Relaxed point defects in BTe3W (P-3m1)

Each is one defect in a periodic cell, named by the atoms that it adds and removes. Nearby atoms may have rearranged, and its site needn't be the most stable one. Unless it was free, the lattice is the bulk crystal's, which may come from another functional.

One interstitial W atom (B18Te54W19, charge -4), loosely relaxed in r2SCAN+rVV10:
91
Lattice="10.6628 0 0 5.3314 9.2342 0 0 0 21.726" pbc="T T T"
B 0.002 0.002 0.848
B 3.557 0.001 0.85
B 7.109 0.002 0.848
B 1.78 3.08 0.848
B 5.331 3.079 0.842
B 3.556 6.157 0.847
B 7.108 6.16 0.849
B 10.667 6.159 0.847
B 8.888 3.077 0.85
Te 3.557 2.055 1.876
Te 7.109 2.053 1.88
Te 10.666 2.053 1.883
Te 5.332 5.13 1.878
Te 8.889 5.133 1.872
Te 12.444 5.132 1.879
Te 7.11 8.211 1.883
Te 10.666 8.212 1.881
Te 14.22 8.211 1.877
Te 7.13 4.116 5.327
Te 10.633 4.111 5.341
Te 8.877 7.153 5.34
Te 1.795 1.035 5.433
Te 5.279 1.038 5.443
Te 8.855 1.012 5.391
Te 3.54 4.055 5.438
Te 5.303 7.158 5.387
Te 12.432 7.172 5.371
W 7.093 2.132 7.14
W 10.622 2.111 7.126
W 5.389 5.074 7.141
W 12.369 5.108 7.137
W 7.138 8.137 7.124
W 10.611 8.147 7.133
W 8.875 5.125 7.165
W 14.181 8.181 7.186
W 3.526 2.041 7.259
Te 8.864 1.051 8.916
Te 5.34 7.149 8.919
Te 12.404 7.159 8.941
Te 5.443 0.97 9.046
Te 7.118 4.109 8.996
Te 10.654 4.095 8.979
Te 8.874 7.182 8.978
Te 1.61 0.933 9.056
Te 3.559 4.231 9.051
W 3.516 2.03 10.309
Te 10.71 2.033 12.642
Te 7.095 2.058 12.66
Te 5.336 5.115 12.675
Te 12.469 5.139 12.675
Te 10.693 8.235 12.671
Te 7.109 8.261 12.652
Te 14.234 8.222 12.831
Te 3.566 2.058 12.861
Te 8.929 5.159 12.86
W 8.901 1.192 14.521
W 7.019 4.036 14.516
W 10.833 3.984 14.52
W 5.471 7.124 14.525
W 12.35 7.135 14.538
W 8.882 7.406 14.521
W 5.49 0.949 14.556
W 1.645 0.958 14.557
W 3.559 4.277 14.556
Te 3.566 2.059 16.204
Te 8.92 5.153 16.165
Te 14.238 8.226 16.199
Te 10.664 2.043 16.393
Te 7.132 2.074 16.379
Te 5.366 5.137 16.368
Te 12.439 5.153 16.375
Te 7.098 8.218 16.388
Te 10.69 8.204 16.381
Te 1.769 1.017 19.876
Te 5.317 1.015 19.871
Te 8.874 1.013 19.872
Te 3.541 4.092 19.869
Te 7.101 4.096 19.875
Te 10.648 4.095 19.873
Te 5.317 7.173 19.872
Te 8.873 7.169 19.873
Te 12.431 7.174 19.873
B 5.32 3.069 20.899
B 8.875 3.067 20.905
B 12.429 3.07 20.904
B 7.096 6.148 20.904
B 10.654 6.148 20.902
B 14.206 6.145 20.902
B 8.876 9.223 20.906
B 12.428 9.225 20.903
B 15.986 9.226 20.903

One interstitial W atom (B18Te54W19, charge +1, atomic moments summing to 0.9 μB), relaxed in r2SCAN+rVV10:
91
Lattice="10.6628 0 0 5.3314 9.2342 0 0 0 21.726" pbc="T T T"
B 0.004 0.005 0.825
B 3.556 0.007 0.825
B 7.114 0.008 0.824
B 1.782 3.08 0.825
B 5.335 3.083 0.834
B 8.889 3.081 0.825
B 3.561 6.162 0.824
B 7.111 6.162 0.824
B 10.668 6.162 0.821
Te 10.668 2.058 1.848
Te 8.89 5.136 1.839
Te 12.448 5.134 1.839
Te 7.113 8.215 1.848
Te 10.668 8.217 1.84
Te 14.223 8.215 1.847
Te 3.558 2.058 1.854
Te 7.115 2.058 1.853
Te 5.337 5.138 1.852
Te 10.665 4.231 5.387
Te 8.991 7.125 5.379
Te 12.341 7.125 5.359
Te 7.15 4.132 5.531
Te 5.338 0.997 5.57
Te 1.815 1.053 5.578
Te 8.834 1.063 5.561
Te 3.532 4.129 5.558
Te 5.334 7.118 5.56
W 3.593 2.085 7.337
W 7.072 2.107 7.338
W 10.646 2.473 7.337
W 5.352 5.067 7.337
W 8.969 5.184 7.335
W 12.348 5.194 7.335
W 7.469 7.978 7.337
W 13.814 7.973 7.337
W 10.667 8.083 7.336
W 15.965 9.212 7.338
Te 5.337 0.996 9.103
Te 1.816 1.054 9.097
Te 8.834 1.065 9.115
Te 3.53 4.128 9.115
Te 7.153 4.133 9.143
Te 5.334 7.117 9.116
Te 10.665 4.232 9.284
Te 8.993 7.124 9.293
Te 12.339 7.124 9.314
Te 3.555 2.052 12.634
Te 7.106 2.052 12.636
Te 10.664 2.051 12.639
Te 5.331 5.126 12.637
Te 8.882 5.128 12.648
Te 12.443 5.128 12.649
Te 7.109 8.208 12.639
Te 10.663 8.211 12.648
Te 14.218 8.208 12.64
W 1.783 1.031 14.421
W 5.334 1.035 14.425
W 8.889 1.032 14.421
W 3.562 4.104 14.425
W 7.11 4.105 14.425
W 10.668 4.106 14.426
W 5.337 7.184 14.421
W 8.889 7.187 14.426
W 12.447 7.187 14.427
Te 3.552 2.049 16.213
Te 7.109 2.049 16.212
Te 10.663 2.049 16.21
Te 5.331 5.129 16.212
Te 8.884 5.128 16.212
Te 12.442 5.128 16.212
Te 7.106 8.208 16.21
Te 10.663 8.21 16.212
Te 14.221 8.209 16.209
Te 1.77 1.021 19.852
Te 5.324 1.023 19.857
Te 8.88 1.022 19.851
Te 3.548 4.098 19.857
Te 7.099 4.098 19.858
Te 10.656 4.099 19.853
Te 5.325 7.179 19.851
Te 8.879 7.178 19.853
Te 12.435 7.179 19.853
B 5.325 3.074 20.884
B 8.88 3.073 20.876
B 12.434 3.072 20.876
B 7.101 6.153 20.876
B 10.658 6.153 20.873
B 14.213 6.153 20.875
B 8.878 9.231 20.876
B 12.435 9.232 20.875
B 15.989 9.231 20.876

One interstitial W atom (B18Te54W19, charge -1, atomic moments summing to 0.7 μB), loosely relaxed in r2SCAN+rVV10:
91
Lattice="10.6628 0 0 5.3314 9.2342 0 0 0 21.726" pbc="T T T"
W 1.823 1.101 0.382
B 3.669 0.14 0.573
B 7.065 0.056 0.774
B 5.363 3.124 0.816
B 2.022 3.258 0.761
B 10.66 6.212 0.828
B 14.187 6.157 0.815
B 8.953 3.095 0.916
B 7.127 6.251 0.9
B 15.937 9.226 0.86
Te 7.124 2.097 1.83
Te 5.347 5.171 1.824
Te 14.135 8.217 1.786
Te 10.576 8.321 1.765
Te 8.903 5.185 1.876
Te 12.407 5.187 1.903
Te 3.679 2.245 2.045
Te 6.969 8.176 2.144
Te 10.551 2.01 2.156
Te 1.76 1.01 5.536
Te 5.311 1.005 5.545
Te 8.851 0.998 5.549
Te 7.083 4.083 5.537
Te 10.639 4.09 5.547
Te 8.865 7.165 5.541
Te 12.411 7.167 5.535
Te 3.53 4.095 5.551
Te 5.294 7.157 5.554
W 3.522 2.028 7.332
W 7.079 2.034 7.337
W 10.636 2.02 7.327
W 5.308 5.1 7.34
W 8.852 5.105 7.331
W 12.411 5.117 7.335
W 7.079 8.189 7.328
W 10.639 8.178 7.335
W 14.175 8.177 7.341
Te 1.75 1.001 9.117
Te 5.302 1.001 9.117
Te 8.861 1.003 9.119
Te 3.524 4.079 9.12
Te 7.084 4.08 9.127
Te 10.636 4.076 9.113
Te 5.305 7.157 9.119
Te 8.855 7.158 9.116
Te 12.408 7.156 9.132
Te 3.555 2.007 12.624
Te 7.111 2.006 12.608
Te 10.667 2.007 12.621
Te 5.331 5.084 12.618
Te 8.889 5.085 12.615
Te 12.444 5.086 12.609
Te 7.11 8.161 12.611
Te 10.666 8.161 12.623
Te 14.218 8.162 12.618
W 1.783 0.976 14.405
W 5.347 0.989 14.401
W 8.884 0.987 14.397
W 3.556 4.073 14.406
W 7.117 4.058 14.397
W 10.673 4.072 14.401
W 5.34 7.141 14.399
W 8.879 7.141 14.399
W 12.451 7.136 14.404
Te 3.562 2.009 16.186
Te 7.118 2.013 16.192
Te 10.655 2.015 16.18
Te 5.342 5.087 16.192
Te 8.889 5.085 16.192
Te 12.44 5.087 16.205
Te 7.11 8.153 16.186
Te 10.665 8.166 16.185
Te 14.224 8.168 16.192
Te 1.741 0.942 19.431
Te 5.383 1.117 19.722
Te 3.634 4.134 19.765
Te 8.904 7.189 19.813
Te 12.447 7.202 19.84
Te 8.909 1.079 19.877
Te 10.733 4.112 19.894
Te 7.192 4.158 19.94
Te 5.343 7.191 19.895
B 3.572 0.097 20.632
B 7.092 0.041 20.827
B 0.014 0.008 20.857
B 5.374 3.116 20.86
B 1.928 3.213 20.876
B 3.552 6.148 20.867
B 7.141 6.234 20.946
B 10.669 6.188 20.879
B 8.971 3.1 20.963

One interstitial W atom (B18Te54W19, charge -3, atomic moments summing to 0.9 μB), loosely relaxed in r2SCAN+rVV10:
91
Lattice="10.6628 0 0 5.3314 9.2342 0 0 0 21.726" pbc="T T T"
B 0.002 0.001 0.847
B 3.556 0.001 0.847
B 7.109 0.002 0.846
B 1.779 3.08 0.845
B 5.331 3.078 0.842
B 8.887 3.078 0.849
B 3.555 6.156 0.844
B 7.108 6.159 0.848
B 10.666 6.159 0.845
Te 3.556 2.054 1.873
Te 7.108 2.053 1.875
Te 10.666 2.053 1.878
Te 5.331 5.13 1.874
Te 8.889 5.134 1.871
Te 12.444 5.132 1.875
Te 7.111 8.211 1.878
Te 10.665 8.211 1.876
Te 14.219 8.209 1.872
Te 7.134 4.124 5.325
Te 1.781 1.03 5.445
Te 8.854 1.008 5.391
Te 10.639 4.109 5.363
Te 5.306 7.163 5.385
Te 8.875 7.173 5.391
Te 12.417 7.169 5.387
Te 5.278 1.032 5.45
Te 3.533 4.045 5.464
W 7.1 2.136 7.134
W 10.604 2.091 7.147
W 5.399 5.09 7.141
W 8.868 5.112 7.178
W 12.369 5.125 7.168
W 7.086 8.148 7.162
W 10.646 8.162 7.174
W 14.18 8.17 7.188
W 3.519 2.01 7.277
Te 8.844 1.037 8.925
Te 5.315 7.137 8.947
Te 5.472 0.986 9.04
Te 7.111 4.108 8.998
Te 10.642 4.096 8.99
Te 3.571 4.213 9.031
Te 8.868 7.174 8.98
Te 12.42 7.161 8.98
Te 1.545 0.915 9.052
W 3.512 2.011 10.302
Te 10.71 2.037 12.647
Te 7.115 8.259 12.648
Te 7.104 2.062 12.663
Te 5.344 5.123 12.671
Te 12.475 5.146 12.667
Te 10.698 8.237 12.664
Te 8.933 5.165 12.834
Te 14.242 8.225 12.816
Te 3.56 2.051 12.861
W 5.488 0.954 14.544
W 8.908 1.179 14.512
W 10.83 4.009 14.509
W 7.038 4.055 14.503
W 3.564 4.278 14.541
W 5.469 7.133 14.514
W 12.363 7.14 14.523
W 8.89 7.389 14.509
W 1.656 0.958 14.55
Te 3.572 2.063 16.199
Te 8.927 5.159 16.164
Te 14.242 8.226 16.197
Te 7.138 2.082 16.358
Te 10.669 2.054 16.378
Te 5.373 5.14 16.351
Te 12.448 5.156 16.361
Te 7.109 8.215 16.376
Te 10.694 8.208 16.364
Te 1.768 1.017 19.875
Te 5.317 1.015 19.871
Te 8.874 1.014 19.872
Te 3.541 4.092 19.869
Te 7.1 4.095 19.874
Te 10.648 4.095 19.872
Te 5.317 7.173 19.872
Te 8.873 7.169 19.872
Te 12.431 7.174 19.872
B 5.32 3.068 20.897
B 8.875 3.067 20.903
B 12.428 3.069 20.901
B 7.096 6.147 20.903
B 10.654 6.148 20.9
B 14.206 6.145 20.899
B 8.875 9.223 20.902
B 12.428 9.225 20.9
B 15.985 9.225 20.901

One interstitial B atom (B19Te54W18, charge +1), loosely relaxed in r2SCAN+rVV10:
91
Lattice="10.6628 0 0 5.3314 9.2342 0 0 0 21.726" pbc="T T T"
B 0.006 0.006 0.819
B 3.559 0.006 0.821
B 7.115 0.008 0.817
B 1.781 3.085 0.822
B 5.332 3.087 0.825
B 8.889 3.082 0.817
B 3.558 6.163 0.821
B 7.113 6.162 0.821
B 10.667 6.162 0.819
Te 3.556 2.058 1.847
Te 7.111 2.061 1.84
Te 10.667 2.058 1.844
Te 5.336 5.141 1.847
Te 8.891 5.133 1.839
Te 12.444 5.138 1.844
Te 7.115 8.215 1.844
Te 10.672 8.217 1.839
Te 14.224 8.217 1.842
Te 8.766 1.094 5.416
Te 9.001 7.118 5.375
Te 3.534 4.106 5.505
Te 7.092 4.146 5.54
Te 10.659 4.094 5.538
Te 12.466 7.186 5.518
Te 1.751 0.971 5.562
Te 5.277 1.019 5.553
Te 5.366 7.22 5.574
W 10.467 2 7.313
W 3.497 2.075 7.309
W 7.089 2.053 7.308
W 5.284 5.132 7.31
W 12.464 5.13 7.312
W 8.896 5.201 7.311
W 7.436 8.012 7.315
W 10.64 8.134 7.308
W 14.134 8.377 7.312
B 5.64 9.048 7.324
Te 5.36 7.22 9.05
Te 1.753 0.976 9.059
Te 5.278 1.018 9.068
Te 3.537 4.109 9.123
Te 7.09 4.145 9.08
Te 10.659 4.097 9.089
Te 12.468 7.19 9.108
Te 8.76 1.1 9.206
Te 9.012 7.117 9.25
Te 3.546 2.053 12.606
Te 7.097 2.061 12.617
Te 10.659 2.054 12.608
Te 5.327 5.139 12.608
Te 8.882 5.127 12.618
Te 12.432 5.136 12.61
Te 7.107 8.209 12.612
Te 10.664 8.215 12.618
Te 14.214 8.212 12.614
W 1.775 1.033 14.398
W 5.327 1.036 14.4
W 8.884 1.037 14.397
W 3.553 4.113 14.393
W 7.102 4.115 14.4
W 10.664 4.108 14.401
W 5.332 7.19 14.4
W 8.887 7.189 14.399
W 12.441 7.19 14.4
Te 3.549 2.06 16.185
Te 7.102 2.059 16.187
Te 10.658 2.055 16.188
Te 5.324 5.136 16.187
Te 8.88 5.134 16.189
Te 12.437 5.136 16.187
Te 7.106 8.214 16.189
Te 10.66 8.215 16.188
Te 14.214 8.217 16.187
Te 1.772 1.023 19.847
Te 5.325 1.024 19.848
Te 8.881 1.022 19.844
Te 3.547 4.101 19.849
Te 7.101 4.1 19.848
Te 10.657 4.101 19.847
Te 5.326 7.179 19.847
Te 8.879 7.179 19.848
Te 12.434 7.179 19.847
B 5.324 3.077 20.875
B 8.88 3.074 20.869
B 12.434 3.076 20.872
B 7.103 6.153 20.872
B 10.658 6.154 20.87
B 14.212 6.154 20.872
B 8.881 9.232 20.872
B 12.436 9.233 20.868
B 15.99 9.232 20.87

One interstitial B atom (B19Te54W18, charge +3), loosely relaxed in r2SCAN+rVV10:
91
Lattice="10.6628 0 0 5.3314 9.2342 0 0 0 21.726" pbc="T T T"
B 0.007 0.006 0.854
B 3.561 0.006 0.856
B 7.115 0.006 0.854
B 1.784 3.084 0.855
B 5.336 3.083 0.856
B 8.892 3.083 0.858
B 3.56 6.162 0.855
B 7.113 6.163 0.857
B 10.67 6.163 0.857
Te 3.56 2.058 1.879
Te 7.113 2.057 1.88
Te 10.67 2.056 1.88
Te 5.336 5.136 1.88
Te 8.891 5.136 1.878
Te 12.447 5.135 1.879
Te 7.114 8.215 1.879
Te 10.67 8.216 1.879
Te 14.224 8.214 1.877
Te 5.287 1.042 5.636
Te 8.878 1.049 5.611
Te 1.819 1.05 5.63
Te 3.546 4.065 5.636
Te 7.1 4.102 5.564
Te 10.66 4.103 5.566
Te 5.346 7.169 5.607
Te 8.883 7.181 5.563
Te 12.403 7.165 5.597
W 7.068 2.097 7.4
W 10.69 2.094 7.399
W 5.351 5.075 7.401
W 8.875 5.124 7.386
W 12.396 5.082 7.404
W 7.159 8.208 7.398
W 10.598 8.195 7.403
W 14.194 8.193 7.372
W 3.549 2.051 7.489
Te 8.882 1.033 9.136
Te 5.336 7.178 9.141
Te 7.128 4.117 9.209
Te 10.63 4.115 9.211
Te 8.879 7.15 9.212
Te 12.421 7.174 9.168
Te 1.679 0.97 9.273
Te 5.433 0.958 9.286
Te 3.546 4.234 9.29
B 3.56 2.06 9.959
Te 3.567 2.065 12.518
Te 7.141 2.073 12.503
Te 10.637 2.071 12.503
Te 5.363 5.156 12.502
Te 12.41 5.16 12.496
Te 7.109 8.181 12.502
Te 10.67 8.172 12.496
Te 8.887 5.134 12.586
Te 14.22 8.213 12.559
W 1.727 1 14.256
W 5.403 0.987 14.258
W 8.893 1.072 14.313
W 7.073 4.09 14.325
W 10.716 4.09 14.323
W 3.554 4.196 14.26
W 5.371 7.175 14.314
W 8.894 7.245 14.322
W 12.417 7.174 14.315
Te 3.558 2.057 15.976
Te 7.096 2.043 16.121
Te 10.68 2.044 16.119
Te 5.317 5.132 16.123
Te 8.888 5.135 16.09
Te 12.457 5.137 16.126
Te 7.107 8.232 16.121
Te 10.674 8.226 16.125
Te 14.219 8.212 16.089
Te 1.771 1.02 19.88
Te 5.322 1.021 19.879
Te 8.877 1.02 19.879
Te 3.546 4.096 19.879
Te 7.101 4.098 19.881
Te 10.655 4.098 19.881
Te 5.324 7.175 19.879
Te 8.878 7.176 19.881
Te 12.432 7.176 19.879
B 5.324 3.073 20.904
B 8.878 3.072 20.905
B 12.432 3.072 20.904
B 14.209 6.15 20.902
B 7.1 6.151 20.905
B 10.656 6.151 20.905
B 8.878 9.228 20.904
B 12.432 9.229 20.902
B 15.987 9.228 20.902

One interstitial B atom (B19Te54W18, charge -1), loosely relaxed in r2SCAN+rVV10:
91
Lattice="10.6628 0 0 5.3314 9.2342 0 0 0 21.726" pbc="T T T"
B 0.003 0.003 0.845
B 3.556 0.004 0.848
B 7.112 0.004 0.848
B 1.78 3.08 0.848
B 8.888 3.08 0.848
B 3.559 6.16 0.848
B 7.11 6.159 0.848
B 10.665 6.159 0.848
B 5.334 3.081 0.853
Te 3.557 2.055 1.881
Te 7.113 2.055 1.881
Te 10.667 2.055 1.877
Te 5.335 5.135 1.882
Te 8.887 5.133 1.874
Te 12.445 5.133 1.874
Te 7.111 8.213 1.877
Te 10.666 8.213 1.874
Te 14.223 8.213 1.877
Te 12.402 7.16 5.446
Te 7.115 4.11 5.547
Te 10.661 4.163 5.481
Te 8.932 7.155 5.474
Te 1.783 1.031 5.576
Te 5.329 1.008 5.566
Te 8.877 1.038 5.584
Te 3.537 4.111 5.56
Te 5.33 7.167 5.584
W 3.55 2.051 7.334
W 7.097 2.06 7.332
W 10.662 2.236 7.334
W 5.331 5.108 7.332
W 8.925 5.155 7.329
W 12.386 5.184 7.329
W 7.267 8.117 7.336
W 10.678 8.129 7.33
W 14.034 8.104 7.334
B 15.97 9.223 7.34
Te 1.781 1.034 9.093
Te 5.331 1.007 9.099
Te 8.875 1.039 9.079
Te 3.535 4.114 9.102
Te 7.121 4.109 9.118
Te 5.334 7.166 9.079
Te 10.664 4.164 9.181
Te 8.938 7.152 9.189
Te 12.407 7.162 9.208
Te 3.558 2.054 12.613
Te 7.111 2.054 12.614
Te 10.667 2.055 12.618
Te 5.335 5.133 12.614
Te 8.887 5.132 12.622
Te 12.446 5.133 12.624
Te 7.112 8.211 12.618
Te 10.667 8.214 12.624
Te 14.224 8.213 12.619
W 1.786 1.034 14.407
W 5.339 1.037 14.407
W 8.893 1.035 14.407
W 3.564 4.109 14.407
W 7.114 4.11 14.406
W 10.67 4.111 14.408
W 5.34 7.188 14.407
W 8.892 7.189 14.409
W 12.451 7.191 14.408
Te 3.56 2.056 16.193
Te 7.114 2.056 16.192
Te 10.668 2.056 16.193
Te 5.338 5.135 16.193
Te 8.889 5.134 16.193
Te 12.447 5.135 16.193
Te 7.114 8.213 16.193
Te 10.67 8.214 16.192
Te 14.225 8.214 16.193
Te 1.768 1.018 19.87
Te 5.322 1.02 19.874
Te 8.876 1.018 19.87
Te 3.546 4.096 19.874
Te 7.098 4.096 19.874
Te 10.653 4.096 19.873
Te 5.322 7.174 19.87
Te 8.876 7.175 19.873
Te 12.431 7.175 19.873
B 5.324 3.072 20.905
B 8.877 3.07 20.9
B 12.432 3.07 20.899
B 10.655 6.15 20.9
B 7.099 6.15 20.9
B 14.21 6.15 20.9
B 8.877 9.229 20.899
B 12.433 9.228 20.899
B 15.986 9.228 20.897

One interstitial B atom (B19Te54W18, charge -3), loosely relaxed in r2SCAN+rVV10:
91
Lattice="10.6628 0 0 5.3314 9.2342 0 0 0 21.726" pbc="T T T"
B 2.716 0.486 0.273
B 5.312 3.066 0.953
B 8.864 3.12 1.031
B 7.101 6.198 0.959
B 10.673 6.221 1.047
B 14.203 6.185 1.044
B 12.429 9.218 1.056
B 10.547 0.024 1.171
B 12.401 3.201 1.156
Te 3.527 1.97 1.846
Te 7.129 8.299 1.858
Te 7.085 2.072 2.014
Te 5.333 5.131 1.984
Te 8.867 5.193 2.013
Te 12.425 5.197 2.108
Te 10.664 8.24 2.074
Te 14.165 8.215 2.123
Te 10.607 2.117 2.152
Te 1.78 1.017 5.485
Te 5.334 1.009 5.488
Te 8.884 1.008 5.505
Te 3.555 4.087 5.496
Te 7.114 4.093 5.491
Te 10.667 4.102 5.504
Te 5.34 7.175 5.492
Te 8.889 7.18 5.49
Te 12.44 7.174 5.484
W 3.552 2.028 7.289
W 7.101 2.04 7.289
W 10.667 2.034 7.286
W 5.337 5.114 7.283
W 8.878 5.121 7.288
W 12.443 5.127 7.293
W 7.108 8.203 7.29
W 10.67 8.191 7.288
W 14.213 8.182 7.292
Te 1.78 1.019 9.077
Te 5.335 1.014 9.074
Te 8.89 1.014 9.068
Te 3.562 4.09 9.067
Te 7.112 4.095 9.073
Te 10.667 4.094 9.068
Te 5.339 7.169 9.071
Te 8.889 7.176 9.072
Te 12.444 7.173 9.088
Te 3.601 2.021 12.521
Te 7.165 2.023 12.516
Te 10.718 2.011 12.534
Te 5.383 5.096 12.5
Te 8.931 5.09 12.521
Te 12.469 5.1 12.513
Te 7.152 8.178 12.506
Te 10.7 8.172 12.519
Te 14.252 8.175 12.522
W 1.837 0.984 14.321
W 5.402 0.999 14.295
W 8.937 1 14.311
W 3.609 4.102 14.282
W 7.152 4.075 14.308
W 10.71 4.071 14.312
W 5.383 7.142 14.287
W 8.922 7.145 14.299
W 12.481 7.147 14.306
Te 3.637 2.045 16.069
Te 7.16 2.02 16.111
Te 10.71 2.015 16.114
Te 5.372 5.103 16.102
Te 8.93 5.092 16.105
Te 12.486 5.094 16.104
Te 7.15 8.139 16.095
Te 10.699 8.177 16.103
Te 14.262 8.167 16.098
Te 2.134 0.851 18.831
Te 5.444 1.008 19.964
Te 7.083 4.124 20.013
Te 8.931 7.106 19.961
Te 8.913 1.045 20.099
Te 3.472 4.035 20.106
Te 10.665 4.065 20.085
Te 12.456 7.174 20.075
Te 5.338 7.315 20.107
B 3.497 0.046 20.597
B 5.326 3.062 21.005
B 7.101 6.176 21.009
B 7.145 0.005 21.101
B 1.445 1.197 21.053
B 8.849 3.109 21.076
B 10.674 6.145 21.095
B 3.569 6.153 21.093
B 10.71 0.24 21.24
B 12.287 2.919 21.239

One interstitial B atom (B19Te54W18, charge -2, atomic moments summing to 0.6 μB), loosely relaxed in r2SCAN+rVV10:
91
Lattice="10.6628 0 0 5.3314 9.2342 0 0 0 21.726" pbc="T T T"
B 2.736 0.479 0.38
B 5.292 3.085 0.974
B 8.84 3.128 1.043
B 7.079 6.203 0.975
B 7.065 0 1.051
B 10.649 6.225 1.052
B 14.176 6.196 1.057
B 10.521 0.032 1.179
B 12.38 3.204 1.179
Te 3.51 1.995 1.898
Te 7.089 8.306 1.902
Te 7.059 2.08 2.028
Te 5.309 5.148 2.006
Te 8.848 5.199 2.026
Te 10.618 8.254 2.044
Te 12.4 5.208 2.12
Te 14.128 8.229 2.124
Te 10.582 2.123 2.162
Te 1.787 1.01 5.504
Te 5.341 1.004 5.503
Te 8.891 1.005 5.514
Te 3.563 4.081 5.504
Te 7.122 4.087 5.507
Te 10.673 4.094 5.513
Te 5.347 7.169 5.503
Te 8.898 7.171 5.504
Te 12.446 7.167 5.51
W 3.563 2.026 7.299
W 7.109 2.03 7.3
W 10.671 2.032 7.297
W 5.34 5.11 7.292
W 8.891 5.114 7.299
W 12.449 5.111 7.301
W 7.117 8.19 7.3
W 10.67 8.189 7.302
W 14.225 8.181 7.3
Te 1.788 1.01 9.083
Te 5.342 1.009 9.087
Te 8.898 1.008 9.081
Te 3.571 4.086 9.079
Te 7.119 4.088 9.08
Te 10.675 4.087 9.082
Te 5.347 7.162 9.081
Te 8.897 7.167 9.086
Te 12.453 7.165 9.087
Te 3.625 2.017 12.497
Te 7.19 2.021 12.492
Te 10.74 2.009 12.507
Te 5.406 5.092 12.48
Te 8.954 5.08 12.489
Te 12.498 5.097 12.493
Te 7.178 8.169 12.494
Te 10.734 8.166 12.489
Te 14.273 8.17 12.497
W 1.861 0.986 14.294
W 5.427 0.99 14.267
W 8.96 0.99 14.284
W 3.633 4.094 14.263
W 7.181 4.074 14.286
W 10.732 4.072 14.284
W 5.394 7.137 14.266
W 8.965 7.128 14.267
W 12.506 7.147 14.287
Te 3.668 2.04 16.036
Te 7.18 8.122 16.041
Te 7.183 2.013 16.081
Te 10.727 2.016 16.073
Te 5.394 5.097 16.079
Te 8.958 5.088 16.082
Te 12.511 5.089 16.081
Te 10.724 8.174 16.078
Te 14.286 8.166 16.081
Te 2.056 0.862 18.802
Te 5.382 1.042 19.978
Te 7.068 4.127 20.026
Te 8.887 7.129 19.984
Te 8.909 1.051 20.111
Te 3.456 4.052 20.115
Te 10.654 4.056 20.105
Te 12.427 7.185 20.074
Te 5.313 7.303 20.111
B 3.369 0.119 20.576
B 1.489 1.171 20.966
B 5.302 3.084 21.025
B 7.074 6.18 21.026
B 7.112 0.016 21.098
B 8.833 3.11 21.089
B 10.652 6.156 21.104
B 14.198 6.166 21.107
B 10.736 0.204 21.253
B 12.336 2.902 21.262

One interstitial Te atom (B18Te55W18, charge +2), loosely relaxed in r2SCAN+rVV10:
91
Lattice="10.6628 0 0 5.3314 9.2342 0 0 0 21.726" pbc="T T T"
B 0.005 0.005 0.842
B 3.556 0.006 0.844
B 7.115 0.005 0.844
B 1.782 3.079 0.843
B 8.889 3.079 0.844
B 3.56 6.162 0.844
B 7.11 6.162 0.844
B 10.666 6.16 0.834
B 5.334 3.082 0.856
Te 3.557 2.055 1.872
Te 7.115 2.055 1.871
Te 10.669 2.056 1.864
Te 5.336 5.137 1.871
Te 8.89 5.135 1.853
Te 12.445 5.134 1.853
Te 7.113 8.215 1.865
Te 10.667 8.213 1.854
Te 14.225 8.215 1.864
Te 12.356 7.13 5.334
Te 10.659 4.232 5.401
Te 8.987 7.117 5.39
Te 1.912 1.113 5.503
Te 8.74 1.157 5.493
Te 7.144 4.126 5.498
Te 5.366 6.987 5.494
Te 5.338 0.971 5.564
Te 3.515 4.135 5.551
W 3.609 2.089 7.331
W 7.037 2.129 7.33
W 10.665 2.461 7.332
W 5.358 5.019 7.33
W 8.94 5.169 7.33
W 12.341 5.231 7.328
W 7.471 8.004 7.332
W 10.696 8.05 7.328
W 13.806 7.97 7.327
Te 15.954 9.207 7.377
Te 5.338 0.969 9.093
Te 3.513 4.138 9.107
Te 1.93 1.126 9.181
Te 8.726 1.181 9.193
Te 7.145 4.127 9.163
Te 5.377 6.963 9.191
Te 10.662 4.24 9.259
Te 8.993 7.118 9.267
Te 12.357 7.131 9.318
Te 3.555 2.053 12.618
Te 7.105 2.052 12.622
Te 10.663 2.054 12.621
Te 5.33 5.128 12.622
Te 8.884 5.13 12.631
Te 12.441 5.129 12.631
Te 7.11 8.209 12.62
Te 10.662 8.21 12.63
Te 14.218 8.21 12.619
W 1.783 1.033 14.402
W 5.333 1.034 14.405
W 8.89 1.032 14.402
W 3.561 4.105 14.405
W 7.111 4.108 14.405
W 10.667 4.108 14.408
W 5.337 7.188 14.402
W 8.889 7.188 14.407
W 12.449 7.19 14.406
Te 3.552 2.052 16.197
Te 7.108 2.051 16.195
Te 10.662 2.05 16.194
Te 5.331 5.132 16.194
Te 8.883 5.13 16.197
Te 12.442 5.131 16.195
Te 7.106 8.21 16.194
Te 10.663 8.21 16.195
Te 14.22 8.211 16.194
Te 1.769 1.02 19.87
Te 5.324 1.022 19.878
Te 8.878 1.019 19.871
Te 3.549 4.097 19.878
Te 7.099 4.097 19.878
Te 10.655 4.095 19.872
Te 5.323 7.177 19.871
Te 8.875 7.177 19.872
Te 12.434 7.177 19.872
B 5.325 3.073 20.904
B 8.879 3.07 20.894
B 12.434 3.071 20.893
B 7.099 6.153 20.895
B 10.656 6.151 20.886
B 14.213 6.152 20.894
B 8.878 9.231 20.894
B 12.435 9.231 20.894
B 15.988 9.23 20.892
